Relaxed structures: Cmm2 V2MoO8(010) on F-43m InP(110)

5 cells of V2MoO8(010) on 3 of InP(110), with [001] along [1-10]; the film is strained by +4.1% and −3.4% in the plane and +0.5% along its normal. The learned potential PET-MAD placed the film on the substrate, for up to three pairs of terminations. DFT then relaxed up to 6 Å on each side of the interface, with the rest of the substrate held and the rest of the film rigid, and the same atoms of each slab alone.

The interface (33 In, 15 Mo, 120 O, 33 P and 30 V atoms), relaxed in r2SCAN+rVV10:
231
Lattice="4.162 0 0 0 17.658 0 0 0 64" pbc="T T F"
P 2.079 4.235 6.734
P 2.079 10.121 6.734
P 2.079 16.007 6.734
In 4.16 5.468 7.395
In 4.16 11.354 7.395
In 4.16 17.24 7.395
In 2.084 2.93 8.954
In 2.084 8.816 8.954
In 2.084 14.702 8.954
P 0.002 1.466 9.054
P 0.002 7.352 9.054
P 0.002 13.238 9.054
P 2.082 4.383 11.088
In 0.002 5.865 11.148
P 2.082 10.269 11.088
In 0.002 11.752 11.148
P 2.082 16.155 11.088
In 0.002 17.637 11.148
P 0 1.472 13.194
In 2.081 2.943 13.194
P 0 7.357 13.194
In 2.081 8.829 13.194
P 0 13.243 13.194
In 2.081 14.715 13.194
In 0 0 15.275
P 2.081 4.415 15.275
In 0 5.886 15.275
P 2.081 10.3 15.275
In 0 11.772 15.275
P 2.081 16.186 15.275
P 0 1.472 17.356
In 2.081 2.943 17.356
P 0 7.357 17.356
In 2.081 8.829 17.356
P 0 13.243 17.356
In 2.081 14.715 17.356
In 0 0 19.438
P 2.081 4.415 19.438
In 0 5.886 19.438
P 2.081 10.3 19.438
In 0 11.772 19.438
P 2.081 16.186 19.438
P 0 1.472 21.518
In 2.081 2.943 21.518
P 0 7.357 21.518
In 2.081 8.829 21.518
P 0 13.243 21.518
In 2.081 14.715 21.518
P 2.079 4.418 23.592
In 4.161 5.92 23.622
P 2.083 10.259 23.633
In 0.002 11.715 23.564
P 2.078 16.199 23.611
In 4.159 17.642 23.566
P 0.002 1.449 25.641
P 4.16 13.255 25.598
In 2.079 14.627 25.606
In 2.087 2.932 25.666
P 0.005 7.388 25.702
In 2.087 8.862 25.823
In 4.149 5.626 27.543
In 0.007 17.528 27.569
In 4.11 11.873 27.743
P 2.056 4.236 27.764
P 2.017 10.49 27.779
P 2.062 16.094 27.817
O 3.949 13.595 29.125
O 3.999 6.879 29.228
O 2.057 15.621 29.398
O 2.106 1.624 29.759
O 4.119 17.552 29.77
O 4.074 3.509 30.042
O 1.918 12.225 30.046
O 3.991 10.268 30.101
V 2.57 13.764 30.108
V 2.458 0.014 30.173
O 1.958 8.445 30.192
V 2.489 3.516 30.255
O 2.023 5.353 30.315
V 2.396 10.181 30.307
V 2.803 6.898 30.4
O 2.91 14.092 31.701
O 2.383 17.516 31.803
O 2.295 3.28 31.935
O 3.465 6.976 31.937
O 2.201 10.437 31.991
O 2.365 5.202 33.663
O 2.361 8.621 33.73
O 2.296 12.264 33.708
O 2.238 15.723 33.693
O 2.24 1.592 33.804
O 0.287 3.374 33.809
O 0.278 10.453 33.825
O 0.273 17.494 33.77
Mo 2.757 3.388 33.851
Mo 3.018 6.906 33.935
Mo 2.748 10.433 33.858
O 0.366 13.986 33.897
Mo 2.838 13.986 33.895
Mo 2.745 17.505 33.893
O 0.51 6.885 34.206
O 2.528 3.388 35.725
O 2.528 6.92 35.725
O 2.528 10.452 35.725
O 2.528 13.983 35.725
O 2.528 17.515 35.725
O 0.357 3.235 37.424
V 2.944 3.406 37.437
O 0.357 6.767 37.424
V 2.944 6.938 37.437
O 0.357 10.298 37.424
V 2.944 10.469 37.437
O 0.357 13.83 37.424
V 2.944 14.001 37.437
O 0.357 17.361 37.424
V 2.944 17.532 37.437
O 2.555 1.606 37.886
O 2.555 5.138 37.886
O 2.555 8.669 37.886
O 2.555 12.201 37.886
O 2.555 15.732 37.886
O 2.559 3.372 39.452
O 2.559 6.904 39.452
O 2.559 10.435 39.452
O 2.559 13.967 39.452
O 2.559 17.498 39.452
O 0.36 1.476 39.905
V 2.946 1.642 39.895
O 0.36 5.008 39.905
V 2.946 5.173 39.895
O 0.36 8.539 39.905
V 2.946 8.705 39.895
O 0.36 12.071 39.905
V 2.946 12.237 39.895
O 0.36 15.602 39.905
V 2.946 15.768 39.895
O 2.53 1.62 41.611
O 2.53 5.152 41.611
O 2.53 8.683 41.611
O 2.53 12.215 41.611
O 2.53 15.747 41.611
O 0.371 1.568 43.493
Mo 2.851 1.648 43.49
O 2.318 3.391 43.494
O 0.371 5.099 43.493
Mo 2.851 5.179 43.49
O 2.318 6.922 43.494
O 0.371 8.631 43.493
Mo 2.851 8.711 43.49
O 2.318 10.454 43.494
O 0.371 12.162 43.493
Mo 2.851 12.243 43.49
O 2.318 13.985 43.494
O 0.371 15.694 43.493
Mo 2.851 15.774 43.49
O 2.318 17.517 43.494
O 2.528 1.623 45.372
O 2.528 5.154 45.372
O 2.528 8.686 45.372
O 2.528 12.217 45.372
O 2.528 15.749 45.372
O 0.357 1.469 47.071
V 2.944 1.64 47.084
O 0.357 5.001 47.071
V 2.944 5.172 47.084
O 0.357 8.532 47.071
V 2.944 8.703 47.084
O 0.357 12.064 47.071
V 2.944 12.235 47.084
O 0.357 15.596 47.071
V 2.944 15.767 47.084
O 2.555 3.372 47.533
O 2.555 6.904 47.533
O 2.555 10.435 47.533
O 2.555 13.967 47.533
O 2.555 17.498 47.533
O 2.559 1.606 49.099
O 2.559 5.138 49.099
O 2.559 8.669 49.099
O 2.559 12.201 49.099
O 2.559 15.733 49.099
V 2.946 3.408 49.541
V 2.946 6.939 49.541
V 2.946 10.471 49.541
V 2.946 14.002 49.541
V 2.946 17.534 49.541
O 0.36 3.242 49.552
O 0.36 6.773 49.552
O 0.36 10.305 49.552
O 0.36 13.837 49.552
O 0.36 17.368 49.552
O 2.53 3.386 51.258
O 2.53 6.918 51.258
O 2.53 10.449 51.258
O 2.53 13.981 51.258
O 2.53 17.512 51.258
O 2.24 1.613 53.153
O 0.294 3.373 53.176
Mo 2.792 3.375 53.164
O 2.24 5.145 53.153
O 0.294 6.905 53.176
Mo 2.792 6.906 53.164
O 2.24 8.676 53.153
O 0.294 10.437 53.176
Mo 2.792 10.438 53.164
O 2.24 12.208 53.153
O 0.294 13.968 53.176
Mo 2.792 13.969 53.164
O 2.24 15.74 53.153
O 0.294 17.5 53.176
Mo 2.792 17.501 53.164
O 2.495 3.383 55.064
O 2.495 6.915 55.064
O 2.495 10.446 55.064
O 2.495 13.978 55.064
O 2.495 17.509 55.064
V 2.717 3.389 56.803
V 2.717 6.921 56.803
V 2.717 10.453 56.803
V 2.717 13.984 56.803
V 2.717 17.516 56.803
O 0.135 3.379 56.978
O 0.135 6.911 56.978
O 0.135 10.442 56.978
O 0.135 13.974 56.978
O 0.135 17.506 56.978
O 2.327 1.606 57.255
O 2.327 5.138 57.255
O 2.327 8.669 57.255
O 2.327 12.201 57.255
O 2.327 15.733 57.255

The strained slab of Cmm2 V2MoO8(010) alone (15 Mo, 120 O and 30 V atoms), relaxed in r2SCAN+rVV10:
165
Lattice="4.162 0 0 0 17.658 0 0 0 40.96" pbc="T T F"
O 2.366 1.592 6.748
O 2.365 5.124 6.748
O 2.365 8.655 6.748
O 2.365 12.187 6.748
O 2.365 15.718 6.748
O 0.173 3.373 7.083
O 0.173 6.905 7.083
O 0.173 10.437 7.083
O 0.173 13.968 7.083
O 0.174 17.501 7.082
V 2.752 3.403 7.22
V 2.752 6.934 7.22
V 2.752 10.466 7.22
V 2.752 13.998 7.22
V 2.752 17.529 7.22
O 2.499 3.39 8.954
O 2.499 6.922 8.954
O 2.499 10.454 8.954
O 2.5 13.985 8.954
O 2.5 17.517 8.954
O 0.322 3.375 10.815
Mo 2.794 3.373 10.832
O 0.322 6.906 10.816
Mo 2.794 6.904 10.832
O 0.322 10.438 10.815
Mo 2.794 10.436 10.832
O 0.322 13.97 10.815
Mo 2.795 13.967 10.832
O 0.322 17.501 10.815
Mo 2.795 17.499 10.832
O 2.254 1.616 10.854
O 2.254 5.148 10.854
O 2.254 8.68 10.854
O 2.254 12.211 10.854
O 2.254 15.743 10.854
O 2.534 3.395 12.716
O 2.534 6.926 12.716
O 2.534 10.458 12.716
O 2.534 13.989 12.716
O 2.534 17.521 12.716
O 0.363 3.241 14.415
V 2.95 3.412 14.428
O 0.363 6.773 14.415
V 2.95 6.944 14.428
O 0.363 10.305 14.415
V 2.95 10.475 14.428
O 0.363 13.836 14.415
V 2.95 14.007 14.428
O 0.363 17.368 14.415
V 2.95 17.539 14.428
O 2.561 1.612 14.877
O 2.561 5.144 14.877
O 2.561 8.676 14.877
O 2.561 12.207 14.877
O 2.561 15.739 14.877
O 2.564 3.378 16.443
O 2.564 6.91 16.443
O 2.564 10.442 16.443
O 2.564 13.973 16.443
O 2.564 17.505 16.443
O 0.366 1.482 16.896
V 2.952 1.648 16.885
O 0.366 5.014 16.896
V 2.952 5.18 16.885
O 0.366 8.546 16.896
V 2.952 8.711 16.885
O 0.366 12.077 16.896
V 2.952 12.243 16.885
O 0.366 15.609 16.896
V 2.952 15.774 16.885
O 2.536 1.626 18.602
O 2.536 5.158 18.602
O 2.536 8.69 18.602
O 2.536 12.221 18.602
O 2.536 15.753 18.602
O 0.376 1.574 20.483
Mo 2.857 1.654 20.48
O 2.324 3.397 20.485
O 0.376 5.106 20.483
Mo 2.857 5.186 20.48
O 2.324 6.928 20.485
O 0.376 8.637 20.483
Mo 2.857 8.717 20.48
O 2.324 10.46 20.485
O 0.376 12.169 20.483
Mo 2.857 12.249 20.48
O 2.324 13.992 20.485
O 0.376 15.7 20.483
Mo 2.857 15.78 20.48
O 2.324 17.523 20.485
O 2.534 1.629 22.363
O 2.534 5.16 22.363
O 2.534 8.692 22.363
O 2.534 12.224 22.363
O 2.534 15.755 22.363
O 0.363 1.476 24.062
V 2.95 1.646 24.075
O 0.363 5.007 24.062
V 2.95 5.178 24.075
O 0.363 8.539 24.062
V 2.95 8.71 24.075
O 0.363 12.07 24.062
V 2.95 12.241 24.075
O 0.363 15.602 24.062
V 2.95 15.773 24.075
O 2.561 3.378 24.524
O 2.561 6.91 24.524
O 2.561 10.441 24.524
O 2.561 13.973 24.524
O 2.561 17.505 24.524
O 2.564 1.613 26.09
O 2.564 5.144 26.09
O 2.564 8.676 26.09
O 2.564 12.207 26.09
O 2.564 15.739 26.09
O 0.366 3.248 26.543
V 2.952 3.414 26.532
O 0.366 6.78 26.543
V 2.952 6.946 26.532
O 0.366 10.311 26.543
V 2.952 10.477 26.532
O 0.366 13.843 26.543
V 2.952 14.009 26.532
O 0.366 17.375 26.543
V 2.952 17.54 26.532
O 2.536 3.392 28.248
O 2.536 6.924 28.248
O 2.536 10.456 28.248
O 2.536 13.987 28.248
O 2.536 17.519 28.248
O 2.245 1.619 30.143
O 2.245 5.151 30.143
O 2.245 8.683 30.143
O 2.245 12.214 30.143
O 2.245 15.746 30.143
O 0.3 3.38 30.166
Mo 2.798 3.381 30.155
O 0.3 6.911 30.166
Mo 2.798 6.912 30.155
O 0.3 10.443 30.166
Mo 2.798 10.444 30.155
O 0.3 13.975 30.166
Mo 2.798 13.976 30.155
O 0.3 17.506 30.166
Mo 2.798 17.507 30.155
O 2.501 3.389 32.054
O 2.501 6.921 32.054
O 2.501 10.453 32.054
O 2.501 13.984 32.054
O 2.501 17.516 32.054
V 2.723 3.396 33.794
V 2.723 6.927 33.794
V 2.723 10.459 33.794
V 2.723 13.991 33.794
V 2.723 17.522 33.794
O 0.141 3.385 33.969
O 0.141 6.917 33.969
O 0.141 10.449 33.969
O 0.141 13.98 33.969
O 0.141 17.512 33.969
O 2.333 1.612 34.245
O 2.333 5.144 34.245
O 2.333 8.676 34.245
O 2.333 12.207 34.245
O 2.333 15.739 34.245
